Relaxed crystal structures

CsLiMnS2 (I-4m2), relaxed in r2SCAN:
{"group": "I-4m2", "cell": {"a": 4.131, "c": 14.08}, "sites": [["Cs", "2a", 0, 0, 0], ["Li", "2c", 0, 0.5, 0.25], ["Mn", "2d", 0, 0.5, 0.75], ["S", "4e", 0, 0, 0.3405]]}

HgMnS2 (P-4m2), relaxed in r2SCAN:
{"group": "P-4m2", "cell": {"a": 4.055, "c": 5.73}, "sites": [["Mn", "1a", 0, 0, 0], ["Hg", "1c", 0.5, 0.5, 0.5], ["S", "2g", 0, 0.5, 0.2264]]}

Mn2SeS (R-3m), relaxed in r2SCAN:
{"group": "R-3m", "cell": {"a": 3.748, "c": 18.294}, "sites": [["Mn", "6c", 0, 0, 0.2546], ["S", "3a", 0, 0, 0], ["Se", "3b", 0, 0, 0.5]]}

KMn2AsS (I4mm), relaxed in r2SCAN:
{"group": "I4mm", "cell": {"a": 4.088, "c": 13.705}, "sites": [["K", "2a", 0, 0, 0], ["Mn", "4b", 0, 0.5, 0.2484], ["As", "2a", 0, 0, 0.6422], ["S", "2a", 0, 0, 0.3471]]}

NaMn2SbS (P4mm), relaxed in r2SCAN:
{"group": "P4mm", "cell": {"a": 4.256, "c": 6.914}, "sites": [["Na", "1b", 0.5, 0.5, 0.416], ["Mn", "2c", 0.5, 0, -0.0087], ["Sb", "1a", 0, 0, 0.2378], ["S", "1b", 0.5, 0.5, 0.8172]]}

MgMnSeS (P4/nmm), relaxed in r2SCAN:
{"group": "P4/nmm", "origin": 2, "cell": {"a": 3.766, "c": 10.643}, "sites": [["Mn", "2c", 0.25, 0.25, 0.1346], ["S", "2c", 0.25, 0.25, 0.3782], ["Mg", "2c", 0.25, 0.25, 0.6191], ["Se", "2c", 0.25, 0.25, 0.8734]]}

Mn2SeS (P4/nmm), relaxed in r2SCAN:
{"group": "P4/nmm", "origin": 2, "cell": {"a": 3.754, "c": 10.579}, "sites": [["Mn", "2c", 0.25, 0.25, 0.1362], ["S", "2c", 0.25, 0.25, 0.379], ["Mn", "2c", 0.25, 0.25, 0.6179], ["Se", "2c", 0.25, 0.25, 0.8724]]}

NaMn2SbS (P4mm), relaxed in r2SCAN:
{"group": "P4mm", "cell": {"a": 4.118, "c": 7.392}, "sites": [["Na", "1b", 0.5, 0.5, 0.312], ["Mn", "2c", 0.5, 0, -0.0496], ["S", "1a", 0, 0, 0.1386], ["Sb", "1b", 0.5, 0.5, 0.7218]]}

Mg2Mn3Se3S2 (I4/mmm), relaxed in r2SCAN:
{"group": "I4/mmm", "cell": {"a": 3.781, "c": 26.696}, "sites": [["Mn", "2a", 0, 0, 0], ["Se", "4e", 0, 0, 0.1019], ["Mg", "4e", 0, 0, 0.203], ["S", "4e", 0, 0, 0.2987], ["Mn", "4e", 0, 0, 0.3964], ["Se", "2b", 0, 0, 0.5]]}

Mn2Ga2S5 (P-3m1), relaxed in r2SCAN:
{"group": "P-3m1", "cell": {"a": 3.688, "c": 15.505}, "sites": [["S", "1b", 0, 0, 0.5], ["Mn", "2d", "1/3", "2/3", 0.5971], ["S", "2d", "1/3", "2/3", 0.3165], ["Ga", "2d", "1/3", "2/3", 0.1752], ["S", "2d", "1/3", "2/3", 0.889]]}

MgMnSeS (Pna21), relaxed in r2SCAN:
{"group": "Pna2_1", "cell": {"a": 7.079, "b": 8.161, "c": 6.6}, "sites": [["Mn", "4a", 0.0734, 0.1171, 0], ["Mg", "4a", 0.0925, 0.6312, -0.02], ["S", "4a", 0.0779, 0.1238, 0.3652], ["Se", "4a", 0.0899, 0.627, 0.3712]]}

MgMnSeS (Pmm2), relaxed in r2SCAN:
{"group": "Pmm2", "cell": {"a": 4.061, "b": 4.076, "c": 5.742}, "sites": [["Mn", "1a", 0, 0, 0], ["S", "1b", 0, 0.5, 0.2289], ["Mg", "1d", 0.5, 0.5, 0.4706], ["Se", "1c", 0.5, 0, 0.7391]]}
